Relaxed point defects in Er2ZnS4 (Pnma)

Each is one defect in a periodic cell, named by the atoms that it adds and removes. Nearby atoms may have rearranged, and its site needn't be the most stable one. Unless it was free, the lattice is the bulk crystal's, which may come from another functional.

P in place of one S atom (Er16PS31Zn8, charge +1), relaxed in r2SCAN:
56
Lattice="0 7.7912 -6.2698 0 7.7912 6.2698 13.3718 0 0" pbc="T T T"
Er 13.307 7.803 -6.213
S 2.217 7.621 -4.728
S 8.951 7.645 -4.73
S 12.469 5.814 -4.602
S 5.475 9.672 -4.56
Zn 1.254 5.748 -3.631
Er 6.744 7.793 -3.229
Er 6.681 3.942 -3.105
Er 10.244 5.863 -3.145
Er 3.11 9.482 -3.111
Zn 12.138 9.732 -2.552
S 4.046 11.955 -2.286
S 7.926 5.894 -1.752
S 4.414 3.821 -1.588
S 11.059 3.759 -1.583
S 4.552 7.853 -1.557
S 0.933 9.717 -1.596
S 7.633 9.827 -1.585
S 0.934 1.983 -1.519
S 7.614 1.997 -1.503
S 11.122 7.877 -1.519
S 11.132 11.591 -1.517
S 1.117 13.71 -1.361
S 1.259 5.774 -1.321
Zn 5.429 1.981 -0.555
Zn 5.846 9.24 -0.337
Er 13.143 3.918 -0.086
Er 3.49 13.688 -0.091
Er 9.779 1.924 0.031
Er 0.01 7.788 0.027
Er 9.849 9.755 0.036
Er 0.012 11.688 0.003
Er 3.618 5.872 0.053
Zn 8.042 5.926 0.518
Zn 7.892 13.567 0.511
S 12.137 1.992 1.436
S 5.882 5.979 1.438
S 12.186 9.742 1.429
S 2.246 7.766 1.523
S 2.294 11.775 1.49
S 5.724 13.619 1.478
S 8.951 4.022 1.566
S 12.495 5.821 1.649
S 8.994 7.741 1.643
S 8.92 11.775 1.612
S 5.476 9.783 1.764
P 2.849 4.183 2.142
Zn 1.29 5.86 2.626
Er 6.646 3.93 2.962
Er 3.092 9.753 3.132
Er 10.254 5.83 3.173
Er 6.723 7.827 3.19
Zn 12.167 9.682 3.695
S 7.859 5.79 4.507
S 4.438 7.923 4.66
S 11.105 7.881 4.758

P in place of one S atom (Er16PS31Zn8, charge +3), relaxed in r2SCAN:
56
Lattice="0 7.7912 -6.2698 0 7.7912 6.2698 13.3718 0 0" pbc="T T T"
Er 13.334 7.753 -6.045
S 2.272 7.559 -4.672
S 8.946 7.709 -4.669
S 12.459 5.763 -4.583
S 5.569 9.687 -4.499
Zn 1.266 5.73 -3.65
Er 3.199 9.584 -3.227
Er 10.255 5.931 -3.116
Er 6.765 7.779 -3.084
Er 6.685 11.692 -3.124
Zn 12.15 9.831 -2.591
S 7.906 5.787 -1.718
S 0.975 9.8 -1.686
S 4.354 11.587 -1.705
S 11.059 3.79 -1.586
S 4.477 7.926 -1.584
S 11.133 7.94 -1.578
S 7.634 1.961 -1.545
S 7.592 9.773 -1.472
S 11.141 11.636 -1.518
S 1.225 5.882 -1.382
S 1.208 13.697 -1.33
S 1.262 2.024 -1.164
S 4.115 3.631 -1.083
Zn 5.594 1.741 -0.475
Zn 5.43 9.86 -0.533
Er 13.185 4.032 -0.092
Er 13.365 7.862 -0.126
Er 3.559 6.085 -0.032
Er 9.826 9.736 -0.033
Er 0.015 11.688 -0.016
Er 3.614 13.588 -0.011
Er 9.78 1.975 0.102
P 2.575 2.977 0.273
Zn 7.906 13.677 0.537
Zn 7.916 5.865 0.562
S 12.185 2.058 1.413
S 12.205 9.729 1.385
S 5.714 5.837 1.51
S 2.279 11.717 1.546
S 9.06 11.842 1.527
S 8.936 4.028 1.619
S 12.404 5.911 1.585
S 2.19 7.712 1.589
S 8.934 7.724 1.603
S 5.777 13.596 1.592
S 5.454 9.811 1.767
Zn 0.831 6.395 2.837
Er 6.968 11.657 2.982
Er 6.676 7.788 3.099
Er 3.164 9.705 3.095
Er 10.189 5.858 3.193
Zn 11.603 9.72 3.511
S 7.862 5.873 4.547
S 4.451 7.861 4.663
S 11.201 7.904 4.779

P in place of one S atom (Er16PS31Zn8, charge +2, atomic moments summing to 0.6 μB), loosely relaxed in r2SCAN:
56
Lattice="0 7.7912 -6.2698 0 7.7912 6.2698 13.3718 0 0" pbc="T T T"
Er 13.272 7.807 -6.222
S 8.962 7.641 -4.752
S 2.173 7.639 -4.709
S 12.459 5.805 -4.62
S 5.439 9.695 -4.533
Zn 1.234 5.723 -3.643
Er 6.783 7.789 -3.256
Er 10.235 5.856 -3.163
Er 6.683 3.939 -3.093
Er 3.143 9.387 -3.056
Zn 12.124 9.737 -2.587
S 4.085 11.895 -2.13
S 7.918 5.897 -1.755
S 11.01 3.732 -1.64
S 0.935 9.734 -1.634
S 7.647 9.805 -1.591
S 0.907 1.979 -1.543
S 7.582 1.981 -1.49
S 4.401 3.83 -1.54
S 4.607 7.821 -1.54
S 11.124 7.876 -1.544
S 11.127 11.586 -1.535
S 1.146 13.724 -1.362
S 1.265 5.768 -1.337
Zn 5.412 1.962 -0.539
Zn 5.886 9.242 -0.312
Er 13.083 3.923 -0.171
Er 9.768 1.911 0.006
Er 3.618 5.938 -0.001
Er 13.366 7.782 -0.022
Er 9.851 9.751 0.035
Er 0.001 11.69 -0.015
Er 3.499 13.746 -0.015
Zn 7.994 5.9 0.512
Zn 7.898 13.556 0.504
S 12.131 2.015 1.401
S 2.284 7.838 1.449
S 12.194 9.723 1.397
S 8.96 4.015 1.547
S 5.813 5.916 1.471
S 2.291 11.779 1.472
S 5.733 13.621 1.488
S 8.953 7.72 1.618
S 8.905 11.762 1.61
S 12.593 5.791 1.667
S 5.475 9.778 1.778
P 2.881 4.206 2.411
Zn 1.349 6.096 2.654
Er 6.72 3.913 2.979
Er 10.273 5.828 3.146
Er 3.094 9.797 3.148
Er 6.712 7.81 3.198
Zn 12.148 9.661 3.659
S 7.881 5.788 4.503
S 4.412 7.923 4.655
S 11.095 7.867 4.733

P in place of one S atom (Er32PS63Zn16, charge -1), relaxed in r2SCAN:
112
Lattice="0 -7.7912 -12.5397 0 7.7912 -12.5397 13.3718 -7.7912 0" pbc="T T T"
Zn 1.216 -1.956 -22.503
Er 6.691 -3.892 -21.942
Zn 12.162 -5.842 -21.389
S 7.899 -1.961 -20.541
S 4.437 -3.998 -20.418
S 4.44 0.09 -20.377
S 0.946 1.948 -20.419
S 11.127 -7.689 -20.348
S 7.631 -5.844 -20.336
S 11.127 -3.997 -20.347
S 1.2 -1.952 -20.221
Zn 5.463 -5.843 -19.375
Er 9.824 -5.844 -18.794
Er 3.556 -1.944 -18.838
Er 0.007 0.015 -18.824
Zn 7.913 -1.947 -18.27
S 12.164 -5.842 -17.403
S 2.237 -3.796 -17.284
S 5.751 -1.942 -17.291
S 2.243 -0.104 -17.274
S 12.429 -9.733 -17.215
S 8.936 -7.897 -17.219
S 8.938 -3.792 -17.217
S 5.476 -5.844 -17.1
Zn 1.217 -1.95 -16.231
Er 10.237 -9.734 -15.658
Er 6.681 -7.786 -15.684
Er 3.138 -5.844 -15.7
Er 6.681 -3.901 -15.686
Er 10.237 -1.952 -15.658
Er 6.683 -0.005 -15.673
Er 3.136 1.947 -15.695
Zn 12.143 -5.839 -15.126
S 7.894 -9.734 -14.271
S 7.894 -1.953 -14.271
S 4.432 -7.701 -14.193
S 4.43 -3.981 -14.197
S 11.122 -11.785 -14.076
S 11.12 -7.686 -14.079
S 0.939 -5.844 -14.142
S 7.647 -5.843 -14.126
S 11.119 -3.997 -14.077
S 4.436 0.099 -14.14
S 11.122 0.099 -14.077
S 0.937 1.948 -14.149
S 7.623 1.948 -14.067
S 4.435 3.798 -14.142
S 1.2 -1.947 -13.952
S 1.2 5.841 -13.951
Zn 5.458 -5.837 -13.079
Zn 5.455 1.95 -13.091
Er 3.56 -9.706 -12.561
Er 3.559 -1.981 -12.561
Er 13.365 -7.79 -12.543
Er 9.787 -5.843 -12.51
Er 0.001 -3.892 -12.536
Er 13.366 -3.897 -12.542
Er 9.821 1.947 -12.517
Er 0.001 7.788 -12.536
Zn 7.912 -9.746 -11.988
Zn 7.913 -1.949 -11.988
S 12.166 -13.634 -11.131
S 12.161 -5.843 -11.134
S 5.751 -9.77 -11.021
S 2.224 -7.904 -11.007
S 2.224 -3.783 -11.007
S 5.751 -1.919 -11.021
S 2.245 -0.097 -11.018
S 2.245 3.993 -11.017
S 8.937 -11.596 -10.938
S 12.423 -9.732 -10.939
S 8.953 -7.912 -10.948
S 8.954 -3.778 -10.945
S 12.423 -1.954 -10.939
S 8.936 -0.094 -10.941
P 5.493 -5.844 -10.84
S 5.481 1.948 -10.813
Zn 1.216 -1.94 -9.964
Er 3.214 -5.844 -9.461
Er 10.225 -9.735 -9.382
Er 6.661 -7.753 -9.434
Er 6.661 -3.934 -9.435
Er 10.225 -1.949 -9.383
Er 6.691 -0.005 -9.404
Er 3.136 1.947 -9.439
Zn 12.146 -5.838 -8.855
S 7.899 -1.935 -8.002
S 4.437 0.102 -7.878
S 0.942 1.949 -7.881
S 11.125 -7.687 -7.805
S 7.63 -5.842 -7.77
S 4.438 -3.982 -7.841
S 11.123 -3.995 -7.801
S 1.201 -1.944 -7.682
Zn 5.462 -5.838 -6.822
Er 13.368 -7.789 -6.271
Er 0.007 -3.911 -6.286
Er 13.368 -3.898 -6.271
Er 3.555 -1.952 -6.297
Er 9.811 -5.843 -6.249
Zn 7.915 -1.955 -5.731
S 12.167 -5.843 -4.857
S 5.752 -1.954 -4.752
S 12.429 -9.746 -4.675
S 8.932 -7.894 -4.665
S 2.243 -3.793 -4.735
S 8.934 -3.796 -4.662
S 2.235 -0.101 -4.744
S 5.48 -5.844 -4.534
Zn 1.217 -1.949 -3.691
Er 6.683 -3.89 -3.133
Zn 12.149 -5.842 -2.578

P in place of one S atom (Er32PS63Zn16, atomic moments summing to 0.6 μB), relaxed in r2SCAN:
112
Lattice="0 -7.7912 -12.5397 0 7.7912 -12.5397 13.3718 -7.7912 0" pbc="T T T"
Zn 1.225 -1.959 -22.503
Er 6.674 -3.879 -21.964
Zn 12.116 -5.838 -21.393
S 7.905 -1.947 -20.534
S 7.618 -5.841 -20.371
S 4.435 -3.995 -20.43
S 4.442 0.104 -20.42
S 0.896 1.949 -20.398
S 11.109 -7.689 -20.343
S 11.108 -3.989 -20.342
S 1.199 -1.94 -20.223
Zn 5.46 -5.844 -19.384
Er 13.353 -7.794 -18.8
Er 9.801 -5.841 -18.795
Er 13.354 -3.891 -18.801
Er 3.549 -1.946 -18.842
Zn 7.92 -1.931 -18.255
S 12.146 -5.842 -17.4
S 2.247 -3.793 -17.294
S 5.749 -1.933 -17.302
S 2.241 -0.101 -17.283
S 12.428 -9.749 -17.2
S 8.94 -7.899 -17.222
S 8.939 -3.784 -17.222
S 5.478 -5.843 -17.107
Zn 1.225 -1.953 -16.233
Er 6.687 -7.79 -15.702
Er 3.132 -5.844 -15.717
Er 6.686 -3.894 -15.703
Er 6.683 -0.002 -15.674
Er 3.132 1.947 -15.7
Er 10.236 -9.735 -15.646
Er 10.235 -1.947 -15.647
Zn 12.142 -5.839 -15.124
S 7.886 -9.729 -14.268
S 7.885 -1.953 -14.271
S 4.435 -7.702 -14.2
S 4.434 -3.982 -14.203
S 0.938 1.947 -14.153
S 11.125 -11.787 -14.072
S 11.126 -7.689 -14.073
S 0.945 -5.845 -14.146
S 7.647 -5.841 -14.135
S 11.125 -3.993 -14.074
S 4.436 0.099 -14.141
S 11.123 0.103 -14.07
S 7.622 1.95 -14.072
S 4.436 3.799 -14.141
S 1.208 -1.951 -13.953
S 1.207 5.846 -13.954
Zn 5.461 -5.841 -13.154
Zn 5.457 1.949 -13.101
Er 3.556 -9.722 -12.573
Er 3.558 -1.964 -12.574
Er 9.806 -5.841 -12.53
Er 0.003 -3.897 -12.543
Er 0.001 0.001 -12.546
Er 9.815 1.951 -12.52
Er 0.002 3.894 -12.547
Zn 7.909 -9.711 -11.988
Zn 7.91 -1.969 -11.992
S 12.16 -13.633 -11.132
S 12.164 -5.842 -11.142
S 5.747 -9.67 -11.003
S 2.241 -7.899 -11.007
S 2.245 -3.791 -11.009
S 5.748 -2.011 -11.006
S 2.255 -0.103 -11.023
S 8.922 -0.107 -10.952
S 2.255 3.997 -11.022
S 8.921 -11.575 -10.949
S 12.436 -9.737 -10.94
S 8.953 -7.884 -10.931
P 5.411 -5.841 -10.893
S 8.955 -3.795 -10.933
S 12.435 -1.952 -10.941
S 5.481 1.949 -10.821
Zn 1.229 -1.943 -9.966
Er 10.248 -9.737 -9.392
Er 6.737 -7.77 -9.353
Er 3.08 -5.847 -9.404
Er 6.741 -3.91 -9.357
Er 10.249 -1.941 -9.392
Er 6.676 -0.012 -9.425
Er 3.127 1.947 -9.441
Zn 12.144 -5.836 -8.863
S 7.907 -1.942 -7.995
S 4.441 -3.993 -7.889
S 4.437 0.1 -7.891
S 0.938 1.949 -7.888
S 11.126 -7.685 -7.807
S 11.124 -3.993 -7.804
S 7.627 -5.84 -7.734
S 1.201 -1.956 -7.685
Zn 5.43 -5.835 -6.816
Er 3.55 -1.95 -6.303
Er 0.003 -0.001 -6.281
Er 0.004 3.898 -6.279
Er 9.843 -5.841 -6.227
Zn 7.925 -1.961 -5.716
S 12.187 -5.843 -4.857
S 5.752 -1.958 -4.765
S 2.247 -0.104 -4.755
S 12.429 -9.728 -4.661
S 8.939 -7.884 -4.656
S 2.243 -3.795 -4.744
S 8.94 -3.799 -4.653
S 5.476 -5.841 -4.536
Zn 1.225 -1.945 -3.694
Er 6.682 -3.889 -3.134
Zn 12.152 -5.843 -2.576
Er 0 0 -0.003

Ca in place of one Er atom (CaEr15S32Zn8, charge +1), relaxed in r2SCAN:
56
Lattice="0 7.7912 -6.2698 0 7.7912 6.2698 13.3718 0 0" pbc="T T T"
S 8.985 7.663 -4.735
S 12.531 5.912 -4.631
S 5.525 9.757 -4.577
S 2.865 7.344 -3.994
Zn 1.235 5.629 -3.587
Er 6.72 7.767 -3.323
Er 6.692 3.875 -3.085
Er 10.265 5.861 -3.107
Ca 3.123 9.962 -3.089
Zn 12.106 9.752 -2.556
S 4.093 7.407 -2.284
S 7.871 5.887 -1.774
S 4.414 3.746 -1.604
S 0.866 9.747 -1.587
S 7.604 9.672 -1.582
S 4.584 11.707 -1.565
S 0.896 1.932 -1.533
S 11.103 3.837 -1.51
S 11.084 7.897 -1.517
S 11.092 11.627 -1.532
S 1.091 5.782 -1.348
S 1.263 13.742 -1.323
Zn 5.444 1.918 -0.559
Zn 5.834 10.316 -0.328
Er 9.756 2.007 0.014
Er 3.449 5.742 -0.034
Er 13.347 7.821 0
Er 9.819 9.746 0.026
Er 13.368 11.698 -0.035
Er 3.639 13.575 0.017
Er 13.297 3.902 0.104
Zn 7.879 5.917 0.495
Zn 8.032 13.566 0.494
S 12.118 1.887 1.421
S 12.158 9.783 1.41
S 5.873 13.528 1.428
S 2.17 4.086 1.547
S 8.94 4.051 1.528
S 5.711 5.863 1.452
S 2.277 7.728 1.475
S 2.246 11.695 1.493
S 8.884 7.718 1.589
S 8.972 11.755 1.634
S 12.441 5.907 1.681
S 5.455 9.705 1.757
Zn 1.249 5.955 2.628
Er 6.718 3.894 3.018
Er 10.207 5.841 3.103
Er 6.659 7.745 3.148
Er 3.082 9.707 3.143
Zn 12.137 9.84 3.67
S 7.902 5.804 4.501
S 10.995 7.971 4.632
S 4.399 7.864 4.698
S 7.608 9.698 4.73
Er 13.069 7.781 6.098

Ca in place of one Er atom (CaEr31S64Zn16, charge -1), relaxed in r2SCAN:
112
Lattice="0 -7.7912 -12.5397 0 7.7912 -12.5397 13.3718 -7.7912 0" pbc="T T T"
Er 0.021 -0.009 -25.069
Zn 1.228 -1.969 -22.513
Er 6.688 -3.89 -21.949
Zn 12.148 -5.84 -21.381
S 7.907 -1.956 -20.543
S 4.442 -3.999 -20.418
S 4.522 0.05 -20.36
S 0.895 1.949 -20.384
S 11.105 -7.691 -20.344
S 7.623 -5.845 -20.345
S 11.104 -3.992 -20.342
S 1.206 -1.952 -20.228
Zn 5.461 -5.846 -19.369
Er 13.368 -7.779 -18.83
Er 9.815 -5.844 -18.79
Er 0.011 -3.893 -18.81
Er 3.564 -1.93 -18.849
Zn 7.906 -1.951 -18.265
S 12.152 -5.842 -17.399
S 2.252 -3.797 -17.279
S 5.749 -1.956 -17.275
S 2.243 -0.099 -17.287
S 12.427 -9.741 -17.213
S 8.933 -7.898 -17.213
S 8.935 -3.792 -17.21
S 5.483 -5.845 -17.088
Zn 1.221 -1.946 -16.245
Er 10.242 -9.741 -15.656
Er 6.689 -7.792 -15.676
Er 3.136 -5.845 -15.697
Er 6.688 -3.896 -15.676
Er 10.242 -1.943 -15.656
Er 6.687 -0.002 -15.678
Er 3.142 1.947 -15.713
Zn 12.142 -5.837 -15.126
S 7.897 -9.742 -14.269
S 7.897 -1.947 -14.268
S 4.44 0.104 -14.154
S 0.939 1.949 -14.163
S 4.44 3.79 -14.153
S 11.13 -11.786 -14.077
S 4.448 -7.689 -14.147
S 11.121 -7.687 -14.077
S 0.943 -5.843 -14.145
S 7.646 -5.843 -14.095
S 4.448 -3.999 -14.147
S 11.119 -3.995 -14.074
S 11.132 0.101 -14.078
S 7.632 1.947 -14.071
S 1.199 -1.936 -13.969
S 1.198 5.832 -13.969
Zn 5.484 -5.845 -13.093
Zn 5.464 1.946 -13.102
Er 3.539 -9.737 -12.564
Er 3.54 -1.951 -12.564
Er 0 0.005 -12.553
Er -0.001 3.893 -12.551
Er 9.812 -5.844 -12.508
Er 0.021 -3.885 -12.53
Er 9.835 1.947 -12.522
Zn 7.915 -9.749 -11.989
Zn 7.914 -1.951 -11.987
S 12.172 -13.633 -11.13
S 12.166 -5.843 -11.137
S 5.752 -9.747 -11.023
S 2.238 -7.958 -11.05
S 2.238 -3.73 -11.05
S 5.751 -1.946 -11.021
S 2.244 -0.07 -11.026
S 2.243 3.965 -11.024
S 8.939 -11.595 -10.94
S 12.426 -9.721 -10.943
S 8.95 -7.908 -10.946
S 8.951 -3.785 -10.94
S 12.425 -1.963 -10.942
S 8.936 -0.097 -10.943
S 5.581 -5.845 -10.838
S 5.489 1.947 -10.82
Zn 1.23 -1.927 -9.975
Er 10.241 -9.737 -9.386
Er 6.681 -7.785 -9.405
Ca 3.141 -5.844 -9.439
Er 6.681 -3.906 -9.401
Er 10.24 -1.946 -9.386
Er 6.688 -0.008 -9.41
Er 3.14 1.947 -9.435
Zn 12.156 -5.839 -8.856
S 7.907 -1.941 -8.002
S 4.442 0.1 -7.879
S 0.946 1.95 -7.88
S 11.137 -7.689 -7.807
S 7.656 -5.846 -7.804
S 4.522 -3.951 -7.818
S 11.135 -3.995 -7.804
S 1.207 -1.943 -7.689
Zn 5.472 -5.848 -6.832
Er 13.368 -11.697 -6.289
Er 9.827 -5.844 -6.254
Er 3.565 -1.969 -6.31
Er 0.013 -0.001 -6.272
Zn 7.905 -1.954 -5.725
S 12.174 -5.843 -4.865
S 12.427 -9.734 -4.674
S 8.934 -7.895 -4.675
S 2.242 -3.796 -4.746
S 8.936 -3.796 -4.672
S 5.749 -1.943 -4.735
S 2.253 -0.099 -4.74
S 5.493 -5.845 -4.541
Zn 1.22 -1.948 -3.705
Er 6.686 -3.897 -3.139
Zn 12.156 -5.841 -2.583

Ca in place of one Er atom (CaEr31S64Zn16, atomic moments summing to 0.7 μB), relaxed in r2SCAN:
112
Lattice="0 -7.7912 -12.5397 0 7.7912 -12.5397 13.3718 -7.7912 0" pbc="T T T"
Zn 1.231 -1.973 -22.512
Er 6.688 -3.898 -21.953
Zn 12.13 -5.84 -21.39
S 7.905 -1.958 -20.547
S 4.442 -3.997 -20.421
S 4.52 0.052 -20.365
S 0.883 1.949 -20.396
S 11.102 -7.69 -20.343
S 7.623 -5.844 -20.342
S 11.102 -3.994 -20.341
S 1.208 -1.95 -20.23
Zn 5.46 -5.844 -19.372
Er 13.365 -7.783 -18.828
Er 9.812 -5.844 -18.787
Er 0.011 -3.896 -18.813
Er 3.563 -1.937 -18.845
Zn 7.911 -1.952 -18.27
S 12.153 -5.843 -17.404
S 2.25 -3.798 -17.277
S 5.756 -1.952 -17.28
S 2.243 -0.099 -17.291
S 12.432 -9.745 -17.212
S 8.934 -7.902 -17.214
S 8.938 -3.79 -17.21
S 5.483 -5.844 -17.093
Zn 1.224 -1.946 -16.244
Er 10.245 -9.741 -15.658
Er 6.689 -7.79 -15.681
Er 3.139 -5.844 -15.698
Er 6.689 -3.898 -15.68
Er 10.245 -1.943 -15.658
Er 6.688 0.007 -15.683
Er 3.146 1.947 -15.715
Zn 12.138 -5.838 -15.132
S 7.896 -9.742 -14.276
S 7.896 -1.944 -14.276
S 0.938 -5.843 -14.15
S 4.442 0.104 -14.157
S 0.935 1.949 -14.171
S 4.441 3.79 -14.157
S 11.126 -11.788 -14.079
S 4.447 -7.692 -14.149
S 11.12 -7.684 -14.078
S 7.644 -5.843 -14.094
S 4.446 -3.995 -14.15
S 11.118 -3.997 -14.076
S 11.127 0.105 -14.081
S 7.632 1.947 -14.069
S 1.202 -1.939 -13.97
S 1.202 5.835 -13.97
Zn 5.481 -5.843 -13.101
Zn 5.463 1.946 -13.106
Er 3.545 -9.742 -12.568
Er 3.545 -1.946 -12.568
Er 0.002 0.004 -12.557
Er 0.001 3.894 -12.557
Er 9.815 -5.844 -12.515
Er 0.015 -3.884 -12.538
Er 9.832 1.947 -12.524
Er 0.015 7.781 -12.538
Zn 7.921 -9.749 -11.998
Zn 7.921 -1.95 -11.997
S 12.174 -13.634 -11.135
S 2.237 -7.959 -11.051
S 12.167 -5.842 -11.142
S 2.238 -3.729 -11.051
S 5.76 -9.744 -11.026
S 5.76 -1.946 -11.026
S 2.247 -0.071 -11.03
S 2.246 3.966 -11.028
S 8.941 -11.591 -10.941
S 12.432 -9.724 -10.944
S 8.95 -7.908 -10.95
S 8.953 -3.784 -10.945
S 12.431 -1.962 -10.943
S 8.939 -0.101 -10.945
S 5.579 -5.844 -10.848
S 5.485 1.947 -10.827
Zn 1.233 -1.924 -9.974
Er 10.243 -9.737 -9.389
Er 6.687 -7.783 -9.409
Ca 3.139 -5.844 -9.443
Er 6.687 -3.905 -9.407
Er 10.243 -1.946 -9.389
Er 6.688 0.001 -9.415
Er 3.142 1.947 -9.437
Zn 12.152 -5.838 -8.863
S 7.905 -1.938 -8.007
S 4.443 0.1 -7.882
S 0.943 1.95 -7.889
S 11.133 -7.686 -7.809
S 7.658 -5.845 -7.807
S 11.132 -3.996 -7.806
S 4.519 -3.949 -7.824
S 1.208 -1.946 -7.691
Zn 5.474 -5.845 -6.841
Er 13.366 -11.694 -6.287
Er 9.829 -5.844 -6.252
Er 3.563 -1.96 -6.306
Er 0.011 0.002 -6.275
Zn 7.911 -1.956 -5.731
S 12.174 -5.843 -4.868
S 12.432 -9.731 -4.673
S 8.936 -7.897 -4.676
S 2.242 -3.795 -4.749
S 8.939 -3.795 -4.671
S 5.756 -1.946 -4.74
S 2.25 -0.096 -4.739
S 5.491 -5.844 -4.554
Zn 1.224 -1.947 -3.704
Er 6.687 -3.903 -3.143
Zn 12.151 -5.839 -2.589

Ag in place of one Zn atom (AgEr16S32Zn7, charge +1, atomic moments summing to 1.4 μB), loosely relaxed in r2SCAN:
56
Lattice="0 7.7912 -6.2698 0 7.7912 6.2698 13.3718 0 0" pbc="T T T"
Er 13.353 7.787 -6.263
S 12.438 5.836 -4.654
S 2.233 7.675 -4.733
S 8.946 7.681 -4.675
S 5.466 9.738 -4.545
Zn 1.229 5.813 -3.684
Er 6.682 7.765 -3.204
Er 3.09 9.74 -3.209
Er 6.702 3.9 -3.078
Er 10.254 5.848 -3.105
Zn 12.135 9.737 -2.577
S 4.376 11.672 -1.751
S 7.898 5.88 -1.721
S 4.378 7.814 -1.739
S 4.432 3.793 -1.592
S 0.935 9.736 -1.608
S 7.675 9.746 -1.607
S 7.624 1.95 -1.486
S 11.12 3.793 -1.533
S 11.11 7.898 -1.521
S 11.115 11.578 -1.523
S 1.206 5.837 -1.409
S 1.205 13.639 -1.407
Ag 5.408 9.752 -0.564
Zn 5.446 1.946 -0.546
Er 9.83 1.95 0.022
Er 13.352 3.898 0.003
Er 3.538 5.816 -0.005
Er 0.003 7.789 -0.001
Er 0.004 11.685 0.001
Er 3.537 13.654 -0.006
Er 9.856 9.741 0.08
Zn 7.929 5.866 0.551
Zn 7.928 13.614 0.554
S 12.164 1.947 1.417
S 12.19 9.737 1.425
S 2.225 4.009 1.535
S 5.753 5.884 1.505
S 2.263 7.697 1.519
S 2.261 11.775 1.52
S 5.751 13.595 1.51
S 8.949 4.009 1.594
S 12.437 5.851 1.616
S 8.936 7.696 1.622
S 8.937 11.781 1.623
S 5.522 9.733 1.836
Zn 1.228 5.869 2.586
Er 6.68 3.924 3.061
Er 3.127 9.734 3.126
Er 10.254 5.841 3.166
Er 6.706 7.782 3.195
Zn 12.147 9.735 3.698
S 7.898 5.804 4.552
S 4.437 7.887 4.68
S 11.116 7.889 4.743
S 0.935 9.735 4.679

Ag in place of one Zn atom (AgEr16S32Zn7, charge +3), relaxed in r2SCAN:
56
Lattice="0 7.7912 -6.2698 0 7.7912 6.2698 13.3718 0 0" pbc="T T T"
S 2.266 7.67 -4.852
S 5.752 5.922 -4.694
S 12.489 5.784 -4.625
S 8.892 7.808 -4.518
S 5.562 9.737 -4.541
Zn 0.997 6.384 -3.5
Er 3.12 9.743 -3.38
Er 10.248 5.907 -3.057
Er 6.653 7.787 -3.015
Er 6.655 11.686 -3.013
Zn 12.075 9.745 -2.605
S 4.537 3.744 -1.743
S 7.87 5.798 -1.704
S 0.921 9.739 -1.746
S 0.85 1.954 -1.557
S 4.274 7.948 -1.645
S 4.267 11.529 -1.643
S 11.056 3.81 -1.517
S 11.149 7.915 -1.477
S 11.151 11.57 -1.475
S 1.251 5.808 -1.387
S 1.252 13.668 -1.391
S 7.346 9.738 -0.889
Zn 5.575 1.93 -0.586
Er 3.674 5.778 -0.129
Ag 3.609 9.733 -0.102
Er 3.664 13.693 -0.122
Er 9.761 1.949 0.043
Er 13.253 3.928 -0.017
Er 0.056 7.823 -0.034
Er 0.052 11.661 -0.032
Er 9.91 9.742 0.171
Zn 7.935 5.677 0.582
Zn 7.932 13.795 0.582
S 6.278 9.729 0.938
S 2.576 7.984 1.272
S 2.578 11.479 1.266
S 12.139 1.95 1.398
S 2.264 4.023 1.417
S 12.286 9.743 1.446
S 9.078 7.526 1.538
S 9.075 11.949 1.542
S 5.756 5.755 1.573
S 12.487 5.918 1.646
S 8.903 3.882 1.757
Zn 1.013 5.344 2.749
Er 6.852 7.775 2.974
Er 6.849 11.695 2.978
Er 10.25 5.794 3.221
Er 2.973 9.731 3.322
Zn 12.047 9.754 3.705
S 4.541 7.918 4.514
S 7.873 5.885 4.567
S 7.667 9.735 4.613
S 11.062 7.893 4.747
Er 13.26 7.769 6.248

Ag in place of one Zn atom (AgEr16S32Zn7, atomic moments summing to 0.7 μB), relaxed in r2SCAN:
56
Lattice="0 7.7912 -6.2698 0 7.7912 6.2698 13.3718 0 0" pbc="T T T"
Er 13.352 7.79 -6.255
S 2.229 7.691 -4.721
S 8.941 7.67 -4.687
S 12.436 5.839 -4.646
S 5.466 9.739 -4.537
Zn 1.228 5.833 -3.67
Er 6.69 7.792 -3.16
Er 3.131 9.73 -3.152
Er 6.672 3.892 -3.103
Er 10.236 5.846 -3.106
Zn 12.14 9.739 -2.563
S 7.893 5.864 -1.727
S 4.388 7.768 -1.72
S 7.77 9.746 -1.68
S 4.394 11.702 -1.722
S 4.426 3.796 -1.568
S 0.942 9.738 -1.597
S 7.62 1.95 -1.498
S 11.123 3.791 -1.532
S 11.127 7.884 -1.52
S 11.133 11.596 -1.522
S 1.193 5.833 -1.392
S 1.196 13.642 -1.393
Ag 5.49 9.737 -0.603
Zn 5.449 1.946 -0.538
Er 9.817 1.951 0.033
Er 13.353 3.894 0.015
Er 3.542 5.83 0.001
Er 0.003 7.792 0.012
Er 9.828 9.743 0.041
Er 0.002 11.685 0.013
Er 3.542 13.647 0.004
Zn 7.924 5.871 0.545
Zn 7.923 13.612 0.547
S 12.155 1.947 1.429
S 12.175 9.738 1.42
S 5.756 5.86 1.513
S 2.253 7.69 1.545
S 2.25 11.785 1.545
S 5.755 13.616 1.514
S 2.23 3.991 1.554
S 8.949 4.022 1.579
S 12.436 5.85 1.624
S 8.927 7.708 1.617
S 8.928 11.774 1.618
S 5.462 9.737 1.834
Zn 1.228 5.851 2.599
Er 6.698 3.895 3.102
Er 3.136 9.736 3.144
Er 10.236 5.844 3.162
Er 6.675 7.794 3.167
Zn 12.146 9.736 3.696
S 7.894 5.823 4.543
S 4.431 7.887 4.702
S 11.117 7.893 4.741
S 0.929 9.736 4.691
